Relaxed structures from a DFT study of the reaction O-H* + BCl3 → O-BCl2* + HCl (first ligand exchange) on Si(100)-(2×1), with one OH and one H on each dimer, and every OH on the same side of the row

They can include metastable forms, forms that only their symmetry keeps from distorting, and reference structures, such as a clean host or a free molecule. Many lattices were held, and may come from another functional. Learned potentials proposed many of the starting structures, and made any amorphous part.

A slab (1 B, 2 Cl, 23 H, 4 O and 56 Si atoms), relaxed in r2SCAN+rVV10 with the first 32 atoms held:
86
Lattice="10.8715 0 0 0 10.8715 0 0 0 27.5" pbc="T T F"
H 0.806 0.806 6.006
H 6.239 0.804 6
H 1.912 1.912 6.006
H 7.35 1.914 6
H 3.524 3.524 6.006
H 8.957 3.522 6
H 4.63 4.63 6.006
H 10.068 4.632 6
H 0.804 6.239 6
H 6.242 6.242 6.006
H 7.348 7.348 6.006
H 1.914 7.35 6
H 3.522 8.957 6
H 8.959 8.959 6.006
H 4.632 10.068 6
H 10.066 10.066 6.006
Si 0 0 6.928
Si 5.436 0 6.928
Si 2.718 2.718 6.928
Si 8.154 2.718 6.928
Si 0 5.436 6.928
Si 5.436 5.436 6.928
Si 2.718 8.154 6.928
Si 8.154 8.154 6.928
Si 4.077 1.359 8.287
Si 9.513 1.359 8.287
Si 1.359 4.077 8.287
Si 6.795 4.077 8.287
Si 4.077 6.795 8.287
Si 9.513 6.795 8.287
Si 1.359 9.513 8.287
Si 6.795 9.513 8.287
Si 8.132 0.024 9.642
Si 5.459 2.697 9.64
Si 10.849 2.739 9.644
Si 8.179 5.408 9.639
Si 2.695 5.46 9.642
Si 0.024 8.133 9.642
Si 5.412 8.177 9.641
Si 2.733 10.853 9.645
Si 1.35 1.359 10.931
Si 4.078 4.079 10.915
Si 6.794 6.788 10.907
Si 9.515 9.515 10.918
Si 6.797 1.363 11.076
Si 9.514 4.072 11.081
Si 1.359 6.797 11.079
Si 4.071 9.514 11.073
Si 2.73 2.714 12.234
Si 5.447 5.427 12.232
Si 8.168 8.131 12.216
Si 10.868 10.864 12.258
Si 5.434 0.002 12.461
Si 8.158 2.713 12.485
Si 0.004 5.432 12.473
Si 2.719 8.155 12.479
Si 4.016 1.431 13.722
Si 1.446 4.012 13.715
Si 6.728 4.145 13.725
Si 4.152 6.717 13.709
Si 9.445 6.856 13.72
Si 6.861 9.421 13.67
Si 1.29 9.577 13.74
Si 9.561 1.269 13.755
Si 2.233 0.497 14.945
Si 0.522 2.209 14.904
Si 4.937 3.223 14.94
Si 7.65 5.941 14.934
Si 5.937 7.653 14.925
Si 10.365 8.643 14.943
Si 8.616 10.314 14.945
Si 3.226 4.938 14.954
H 2.618 0.149 16.342
H 5.309 2.85 16.337
H 8.018 5.579 16.336
H 10.717 8.265 16.344
O 0.082 2.774 16.433
O 2.735 5.365 16.479
O 5.434 8.085 16.452
O 7.979 10.58 16.461
H 3.282 6.015 16.934
H 5.982 8.746 16.891
H 8.614 10.842 17.142
B 10.652 2.319 17.634
Cl 10.742 0.571 18.011
Cl 10.128 3.397 18.908
